Relaxed surfaces of Al23O7 (P3m1)

Miller indices refer to the conventional cell with roughly a = 2.9 Å, c = 57.7 Å. A slab's termination, or an adsorbate's site, needn't be the most stable one. Unless it was free, the lattice is the bulk crystal's, which may come from another functional.

A (0001) slab (Al23O7), relaxed in PBEsol with the first 25 atoms held:
30
Lattice="2.8426 0 0 -1.4213 2.4618 0 0 0 69.3956" pbc="T T F"
Al 1.421 0.821 11.611
Al 0 1.641 13.905
Al 0 0 16.21
Al 1.421 0.821 18.516
Al 0 1.641 20.809
Al 0 0 23.098
Al 1.421 0.821 25.448
O 1.421 0.821 27.384
Al 0 0 28.374
O 0 1.641 29.343
Al 0 1.641 31.304
O 0 1.641 33.249
Al 0 0 34.229
O 1.421 0.821 35.208
Al 1.421 0.821 37.154
O 1.421 0.821 39.114
Al 0 0 40.083
O 0 1.641 41.072
Al 0 1.641 43.008
Al 1.421 0.821 45.375
Al 0 0 47.68
Al 0 1.641 49.992
Al 1.421 0.821 52.302
Al 0 0 54.619
Al 0 1.641 56.943
Al 0 1.641 6.978
Al 0 0 9.313
Al 1.421 0.821 59.222
Al 0 0 61.592
O 0 1.641 62.316
